Relaxed structures: Zr10Ga6N

Films of Zr10Ga6N were cut with (11-20) or (10-11) faces. Each has the bulk's composition, and bare surfaces. Indices refer to the conventional cell of the ordered crystal (P-31m). The in-plane lattice was held at the bulk's, and all atoms relaxed.

Zr10Ga6N (P-31m), relaxed in PBEsol:
{"group": "P-31m", "cell": {"a": 8.056, "c": 5.558}, "sites": [["Ga", "6k", 0, 0.3963, 0.7447], ["N", "1a", 0, 0, 0], ["Zr", "2c", "1/3", "2/3", 0], ["Zr", "2d", "1/3", "2/3", 0.5], ["Zr", "6k", 0, 0.2324, 0.2407]]}

The (11-20) surface of Zr10Ga6N (P-31m), 8.1 Å film, relaxed in r2SCAN:
34
Lattice="5.7029 0 0 0 14.0063 0 0 0 20.7729" pbc="T T F"
Zr 4.22 7.003 6.826
Ga 4.012 4.271 6.87
Ga 4.012 9.735 6.87
Ga 4.68 0 7.526
Zr 1.342 5.409 7.475
Zr 1.342 8.597 7.475
Zr 2.879 2.072 8.249
Zr 2.879 11.934 8.249
Zr 5.642 2.58 8.413
Zr 5.642 11.426 8.413
N 0.034 7.003 8.453
Ga 1.104 0 9.046
Zr 4.449 5.37 9.451
Zr 4.449 8.636 9.451
Ga 1.686 4.201 9.977
Ga 1.686 9.805 9.977
Zr 1.572 7.003 10.214
Zr 4.13 0 10.558
Ga 4.016 2.802 10.796
Ga 4.016 11.204 10.796
Zr 1.254 1.633 11.322
Zr 1.254 12.373 11.322
Ga 4.599 7.003 11.727
N 5.669 0 12.32
Zr 0.061 4.423 12.36
Zr 0.061 9.583 12.36
Zr 2.824 4.931 12.524
Zr 2.824 9.075 12.524
Ga 1.022 7.003 13.247
Zr 4.36 1.594 13.298
Zr 4.36 12.412 13.298
Zr 1.483 0 13.946
Ga 1.691 2.732 13.903
Ga 1.691 11.275 13.903

The (11-20) surface of Zr10Ga6N (P-31m), 8.1 Å film, relaxed in PBEsol:
34
Lattice="5.5589 0 0 0 13.952 0 0 0 20.7729" pbc="T T F"
Ga 3.981 4.258 6.865
Zr 4.14 6.976 6.85
Ga 3.981 9.694 6.865
Ga 4.561 0 7.541
Zr 1.338 5.384 7.499
Zr 1.338 8.568 7.499
Zr 2.786 2.093 8.216
Zr 2.786 11.859 8.216
Zr 5.514 2.558 8.458
N 0.078 6.976 8.478
Zr 5.514 11.394 8.458
Ga 1.108 0 9.092
Zr 4.374 5.343 9.441
Zr 4.374 8.609 9.441
Ga 1.679 4.194 9.986
Ga 1.679 9.758 9.986
Zr 1.577 6.976 10.23
Zr 3.982 0 10.543
Ga 3.88 2.782 10.787
Ga 3.88 11.17 10.787
Zr 1.185 1.633 11.331
Zr 1.185 12.319 11.331
Ga 4.451 6.976 11.681
N 5.481 0 12.295
Zr 0.045 4.418 12.315
Zr 0.045 9.534 12.315
Zr 2.772 4.883 12.557
Zr 2.772 9.069 12.557
Ga 0.998 6.976 13.232
Zr 4.22 1.592 13.274
Zr 4.22 12.36 13.274
Zr 1.419 0 13.923
Ga 1.577 2.718 13.908
Ga 1.577 11.234 13.908

The (10-11) surface of Zr10Ga6N (P-31m), 8.7 Å film, relaxed in r2SCAN:
34
Lattice="8.0865 0 0 -4.0433 9.0309 0 0 0 21.4608" pbc="T T F"
Zr 3.252 5.169 6.761
Zr -0.156 3.946 7.146
Ga 6.355 1.232 7.279
Ga 0.83 6.592 7.311
Zr 3.778 0.31 7.685
Ga 2.428 2.728 7.676
Zr -2.106 6.308 7.741
Zr 3.131 7.683 8.589
Zr 4.99 3.404 8.659
N 4.065 5.548 8.704
Zr 0.212 1.891 9.075
Ga -2.379 8.497 9.41
Zr 2.115 4.757 9.626
Ga -0.788 4.57 9.789
Ga 5.654 0.801 9.872
Zr 0.134 7.348 9.96
Zr 3.114 1.599 10.722
Zr 4.973 5.942 10.738
Zr 7.952 0.194 11.501
Ga 2.433 6.74 11.589
Ga 0.788 2.972 11.672
Zr 5.971 2.784 11.835
Ga -1.664 8.075 12.051
Zr -0.212 5.65 12.386
N 4.022 1.994 12.757
Zr 3.097 4.137 12.802
Zr 0.912 8.889 12.872
Zr 2.106 1.233 13.72
Ga 5.658 4.814 13.785
Zr 4.308 7.231 13.776
Ga 7.256 0.95 14.15
Ga 1.731 6.309 14.182
Zr 0.156 3.596 14.315
Zr 4.835 2.372 14.699

The (10-11) surface of Zr10Ga6N (P-31m), 8.7 Å film, relaxed in PBEsol:
34
Lattice="8.0552 0 0 -4.0276 8.92 0 0 0 21.4608" pbc="T T F"
Zr 3.244 5.087 6.812
Zr -0.16 3.878 7.212
Ga 6.32 1.185 7.289
Ga 0.838 6.514 7.337
Zr 3.749 0.279 7.735
Ga 2.409 2.669 7.726
Zr -2.083 6.2 7.778
Zr 3.129 7.564 8.628
Zr 4.963 3.355 8.697
N 4.06 5.47 8.739
Zr 0.181 1.854 9.093
Ga -2.375 8.384 9.428
Zr 2.113 4.697 9.635
Ga -0.788 4.489 9.825
Ga 5.634 0.766 9.894
Zr 0.117 7.239 9.962
Zr 3.106 1.593 10.704
Zr 4.949 5.855 10.756
Zr 7.938 0.21 11.499
Ga 0.788 2.96 11.636
Ga 2.421 6.683 11.567
Zr 5.942 2.752 11.825
Ga -1.653 7.985 12.033
Zr -0.181 5.595 12.368
N 3.995 1.979 12.722
Zr 3.093 4.093 12.763
Zr 0.899 8.805 12.833
Zr 2.083 1.248 13.683
Ga 5.646 4.78 13.735
Zr 4.307 7.169 13.726
Ga 7.217 0.935 14.124
Zr 0.16 3.571 14.249
Ga 1.736 6.264 14.172
Zr 4.811 2.362 14.649
